Relaxed structures: Fm-3m CeO2(110) on F-43m GaP(110)

1 cell of CeO2(110) on 1 of GaP(110), with [1-10] along [1-10]; the film is strained by +0.2% and +0.2% in the plane and +0.0% along its normal. The learned potential PET-MAD placed the film on the substrate, for up to three pairs of terminations. DFT then relaxed up to 6 Å on each side of the interface, with the rest of the substrate held and the rest of the film rigid, and the same atoms of each slab alone.

The strained slab of Fm-3m CeO2(110) alone (10 Ce and 20 O atoms), relaxed in r2SCAN+rVV10:
30
Lattice="3.8427 0 0 0 5.4344 0 0 0 30.24" pbc="T T F"
O 0.003 0.756 6.542
O 0.002 3.327 6.548
Ce 1.919 2.039 6.679
Ce 0.003 4.757 8.334
O 1.923 0.686 8.421
O 1.923 3.391 8.423
O 0.002 0.687 10.335
O 0.002 3.401 10.334
Ce 1.922 2.043 10.367
O 1.923 0.687 12.246
O 1.923 3.404 12.246
Ce 0.002 4.763 12.246
O 0.002 0.687 14.162
Ce 1.923 2.045 14.162
O 0.002 3.404 14.162
O 1.923 0.687 16.078
O 1.923 3.404 16.078
Ce 0.002 4.763 16.078
O 0.002 0.687 17.994
Ce 1.923 2.045 17.994
O 0.002 3.404 17.994
O 1.922 0.68 19.9
O 1.923 3.403 19.898
Ce 0.002 4.762 19.852
O 0 0.678 21.812
O 0.003 3.407 21.81
Ce 1.923 2.041 21.925
Ce 0.007 4.756 23.551
O 1.919 0.6 23.676
O 1.927 3.46 23.678
